Relaxed structures: Pm-3m NiAl(110) on I-42d AgAlS2(101)

6 cells of NiAl(110) on 2 of AgAlS2(101), with [001] along [010]; the film is strained by −0.1% and −3.0% in the plane and +0.5% along its normal. The learned potential PET-MAD placed the film on the substrate, for up to three pairs of terminations. DFT then relaxed up to 6 Å on each side of the interface, with the rest of the substrate held and the rest of the film rigid, and the same atoms of each slab alone.

The interface (16 Ag, 52 Al, 36 Ni and 32 S atoms), relaxed in r2SCAN+rVV10:
136
Lattice="5.7075 0 0 0 11.7561 0 0 0 44.8" pbc="T T F"
S 4.214 0.353 6.949
S 1.361 6.231 6.949
S 4.085 3.973 7.75
S 1.231 9.851 7.75
Al 3.216 1.971 7.964
Al 0.363 7.849 7.964
Al 2.831 5.673 8.499
Al 5.684 11.551 8.499
S 1.316 1.601 9.02
S 4.169 7.479 9.02
Ag 5.572 3.585 9.76
Ag 2.718 9.463 9.76
S 1.691 5.254 10.428
S 4.545 11.132 10.428
Ag 2.859 1.194 11.008
Ag 0.005 7.072 11.008
S 4.281 3.135 11.898
S 1.427 9.013 11.898
Al 2.854 4.829 12.301
Al 0 10.707 12.301
S 1.175 0.767 12.925
S 4.029 6.645 12.925
Al 0 2.583 13.549
Al 2.854 8.461 13.549
S 1.427 4.276 13.953
S 4.281 10.154 13.953
Ag 2.854 0.336 14.796
Ag 0 6.214 14.796
S 4.532 2.152 15.42
S 1.679 8.03 15.42
Ag 2.854 3.968 16.044
Ag 0 9.846 16.044
S 1.427 0.028 16.887
S 4.281 5.906 16.887
Al 0 1.722 17.291
Al 2.854 7.6 17.291
S 1.175 3.538 17.915
S 4.029 9.416 17.915
Al 0 5.353 18.539
Al 2.854 11.232 18.539
S 4.281 1.169 18.942
S 1.427 7.047 18.942
Ag 2.854 3.107 19.786
Ag 0 8.985 19.786
S 4.532 4.923 20.41
S 1.679 10.801 20.41
Ag 5.475 0.593 21.1
Ag 2.611 6.56 21.209
S 1.238 2.624 21.616
S 4.263 8.436 21.957
Al 5.692 4.392 22.234
Al 2.83 10.164 22.265
S 3.971 0.228 23.061
Al 2.672 2.082 23.238
S 1.123 6.056 23.28
S 3.907 3.93 23.51
Al 5.651 7.971 23.717
S 1.331 9.718 23.848
S 1.303 1.981 24.999
Ag 4.883 0.135 25.515
Ag 2.03 4.62 25.505
Ag 2.043 11.287 25.647
Ag 4.953 3.836 25.684
S 4.854 7.861 25.928
Al 2.003 1.997 27.35
Al 4.848 9.891 27.523
Al 4.857 5.874 27.561
Al 4.838 2.019 27.673
Al 1.994 5.975 27.675
Al 1.997 9.812 27.694
Ni 0.548 0.047 27.825
Ni 3.443 0.059 27.795
Ni 0.617 3.979 27.829
Ni 3.383 3.971 27.795
Ni 0.534 7.894 27.76
Ni 3.445 7.889 27.771
Ni 0.615 2.014 29.635
Al 2.004 0.04 29.719
Al 4.85 0.071 29.748
Ni 3.389 2.013 29.654
Al 2.007 3.989 29.745
Al 4.852 3.957 29.73
Ni 0.548 5.94 29.695
Ni 3.457 5.938 29.68
Al 1.997 7.891 29.7
Al 4.855 7.89 29.733
Ni 0.543 9.842 29.693
Ni 3.46 9.845 29.679
Ni 0.578 0.054 31.748
Al 2 2.013 31.733
Al 4.857 2.015 31.721
Al 2.004 5.934 31.733
Al 4.853 5.931 31.746
Ni 0.579 7.892 31.745
Ni 3.423 7.893 31.738
Al 2.003 9.852 31.728
Al 4.853 9.853 31.747
Ni 3.425 0.058 31.762
Ni 0.575 3.974 31.754
Ni 3.428 3.97 31.76
Al 2.001 0.057 33.781
Al 4.855 0.057 33.781
Ni 0.575 2.016 33.788
Ni 3.428 2.016 33.788
Al 2.001 3.975 33.781
Al 4.855 3.975 33.781
Ni 0.575 5.934 33.788
Ni 3.428 5.934 33.788
Al 2.001 7.894 33.781
Al 4.855 7.894 33.781
Ni 0.575 9.853 33.788
Ni 3.428 9.853 33.788
Ni 0.574 0.056 35.765
Ni 3.427 0.056 35.765
Al 2.001 2.016 35.817
Al 4.854 2.016 35.817
Ni 0.574 3.975 35.765
Ni 3.427 3.975 35.765
Al 2.001 5.935 35.817
Al 4.854 5.935 35.817
Ni 0.574 7.894 35.765
Ni 3.427 7.894 35.765
Al 2.001 9.853 35.817
Al 4.854 9.853 35.817
Ni 0.575 2.018 37.744
Ni 3.428 2.018 37.744
Ni 0.575 5.937 37.744
Ni 3.428 5.937 37.744
Ni 0.575 9.855 37.744
Ni 3.428 9.855 37.744
Al 2.001 0.06 37.913
Al 4.855 0.06 37.913
Al 2.001 3.979 37.913
Al 4.855 3.979 37.913
Al 2.001 7.897 37.913
Al 4.855 7.897 37.913

The strained slab of Pm-3m NiAl(110) alone (36 Al and 36 Ni atoms), relaxed in r2SCAN+rVV10:
72
Lattice="5.7075 0 0 0 11.7561 0 0 0 24" pbc="T T F"
Al 2.013 2.017 6.787
Al 4.867 2.017 6.787
Al 2.013 5.936 6.787
Al 4.867 5.936 6.787
Al 2.013 9.855 6.787
Al 4.867 9.855 6.787
Ni 0.586 0.058 7.023
Ni 3.44 0.058 7.023
Ni 0.586 3.977 7.023
Ni 3.44 3.977 7.023
Ni 0.586 7.895 7.023
Ni 3.44 7.895 7.023
Al 2.013 0.058 8.929
Al 4.867 0.058 8.929
Ni 0.586 2.017 8.946
Ni 3.44 2.017 8.946
Al 2.013 3.976 8.929
Al 4.867 3.976 8.929
Ni 0.586 5.936 8.946
Ni 3.44 5.936 8.946
Al 2.013 7.895 8.929
Al 4.867 7.895 8.929
Ni 0.586 9.854 8.946
Ni 3.44 9.854 8.946
Ni 0.586 0.058 10.963
Ni 3.44 0.058 10.963
Al 2.013 2.017 10.969
Al 4.867 2.017 10.969
Ni 0.586 3.976 10.963
Ni 3.44 3.976 10.963
Al 2.013 5.936 10.969
Al 4.867 5.936 10.969
Ni 0.586 7.895 10.963
Ni 3.44 7.895 10.963
Al 2.013 9.854 10.969
Al 4.867 9.854 10.969
Al 2.013 0.058 13.006
Al 4.867 0.058 13.006
Ni 0.587 2.017 13.013
Ni 3.441 2.017 13.013
Al 2.013 3.976 13.006
Al 4.867 3.976 13.006
Ni 0.587 5.936 13.013
Ni 3.441 5.936 13.013
Al 2.013 7.895 13.006
Al 4.867 7.895 13.006
Ni 0.587 9.854 13.013
Ni 3.441 9.854 13.013
Ni 0.586 0.057 14.991
Ni 3.439 0.057 14.991
Al 2.013 2.017 15.043
Al 4.866 2.017 15.043
Ni 0.586 3.976 14.991
Ni 3.439 3.976 14.991
Al 2.013 5.936 15.043
Al 4.866 5.936 15.043
Ni 0.586 7.895 14.991
Ni 3.439 7.895 14.991
Al 2.013 9.854 15.043
Al 4.866 9.854 15.043
Ni 0.587 2.019 16.969
Ni 3.44 2.019 16.969
Ni 0.587 5.938 16.969
Ni 3.44 5.938 16.969
Ni 0.587 9.856 16.969
Ni 3.44 9.856 16.969
Al 2.013 0.061 17.139
Al 4.867 0.061 17.139
Al 2.013 3.98 17.139
Al 4.867 3.98 17.139
Al 2.013 7.898 17.139
Al 4.867 7.898 17.139

The interface (16 Ag, 52 Al, 36 Ni and 32 S atoms), relaxed in r2SCAN+rVV10:
136
Lattice="5.7075 0 0 0 11.7561 0 0 0 44.8" pbc="T T F"
S 2.004 2.576 7.005
S 4.857 8.454 7.005
Ag 0.199 1.154 7.482
Ag 3.052 7.032 7.482
Ag 0.299 3.887 8.264
Ag 3.152 9.765 8.264
S 4.156 0.287 8.811
S 1.302 6.165 8.811
Al 2.778 2.108 9.024
Al 5.631 7.986 9.024
S 4.008 3.885 9.75
S 1.154 9.763 9.75
Al 2.858 5.718 10.401
Al 0.005 11.596 10.401
S 1.434 1.535 10.787
S 4.288 7.413 10.787
Ag 5.686 3.453 11.624
Ag 2.833 9.331 11.624
S 1.679 5.259 12.259
S 4.532 11.137 12.259
Ag 2.854 1.197 12.883
Ag 0 7.075 12.883
S 4.281 3.135 13.727
S 1.427 9.013 13.727
Al 2.854 4.829 14.131
Al 0 10.707 14.131
S 1.175 0.767 14.754
S 4.029 6.645 14.754
Al 0 2.583 15.378
Al 2.854 8.461 15.378
S 1.427 4.276 15.782
S 4.281 10.154 15.782
Ag 2.854 0.336 16.625
Ag 0 6.214 16.625
S 4.532 2.152 17.249
S 1.679 8.03 17.249
Ag 2.854 3.968 17.873
Ag 0 9.846 17.873
S 1.427 0.028 18.717
S 4.281 5.906 18.717
Al 0 1.722 19.12
Al 2.854 7.6 19.12
S 1.175 3.538 19.744
S 4.029 9.416 19.744
Al 0 5.353 20.368
Al 2.854 11.232 20.368
S 4.221 1.231 20.743
S 1.495 6.974 20.809
Ag 0.114 8.937 21.485
Ag 2.722 3.127 21.764
S 1.613 10.843 22.169
S 4.568 4.865 22.292
Ag 0.052 1.028 22.728
Ag 2.785 6.574 23.022
S 4.298 8.597 23.488
Al 3.004 10.373 23.849
S 1.375 2.799 23.928
Al 5.651 4.537 24.271
S 4.164 0.337 24.598
S 1.05 6.408 24.845
Al 5.487 8.298 25.372
Al 2.679 1.775 25.528
S 1.623 9.667 25.497
S 3.92 4.194 25.77
Al 1.007 6.706 27.418
Al 1.006 10.789 27.47
Al 3.872 6.832 27.563
Ni 2.402 8.78 27.573
Al 3.91 10.745 27.552
Ni 2.428 0.967 27.727
Al 3.91 2.788 27.73
Al 1.02 2.874 27.668
Ni 2.514 4.824 27.698
Ni 5.223 4.786 27.675
Ni 5.245 8.706 27.678
Ni 5.33 0.911 27.82
Ni 2.429 6.783 29.537
Ni 2.431 10.707 29.536
Al 1.02 4.832 29.617
Ni 5.298 6.772 29.585
Al 1.023 8.733 29.604
Al 3.84 8.743 29.638
Ni 5.314 10.674 29.599
Al 1.029 0.901 29.718
Al 3.869 0.881 29.71
Ni 2.45 2.864 29.696
Ni 5.308 2.87 29.705
Al 3.869 4.83 29.689
Al 1.023 6.782 31.65
Ni 2.447 0.894 31.729
Ni 5.304 0.898 31.707
Al 1.022 2.868 31.71
Al 3.875 2.861 31.711
Ni 2.447 4.81 31.689
Ni 5.301 4.837 31.679
Al 3.866 6.788 31.656
Ni 2.441 8.731 31.675
Ni 5.307 8.742 31.68
Al 1.024 10.686 31.666
Al 3.869 10.682 31.662
Al 1.02 0.901 33.721
Al 3.873 0.901 33.721
Ni 2.447 2.86 33.728
Ni 5.301 2.86 33.728
Al 1.02 4.82 33.721
Al 3.873 4.82 33.721
Ni 2.447 6.779 33.728
Ni 5.301 6.779 33.728
Al 1.02 8.739 33.721
Al 3.873 8.739 33.721
Ni 2.447 10.698 33.728
Ni 5.301 10.698 33.728
Ni 2.446 0.901 35.706
Ni 5.3 0.901 35.706
Ni 2.446 4.82 35.706
Ni 5.3 4.82 35.706
Ni 2.446 8.738 35.706
Ni 5.3 8.738 35.706
Al 1.019 2.861 35.758
Al 3.873 2.861 35.758
Al 1.019 6.779 35.758
Al 3.873 6.779 35.758
Al 1.019 10.698 35.758
Al 3.873 10.698 35.758
Ni 2.447 2.862 37.684
Ni 5.301 2.862 37.684
Ni 2.447 6.781 37.684
Ni 5.301 6.781 37.684
Ni 2.447 10.7 37.684
Ni 5.301 10.7 37.684
Al 1.02 0.904 37.854
Al 3.874 0.904 37.854
Al 1.02 4.823 37.854
Al 3.874 4.823 37.854
Al 1.02 8.742 37.854
Al 3.874 8.742 37.854
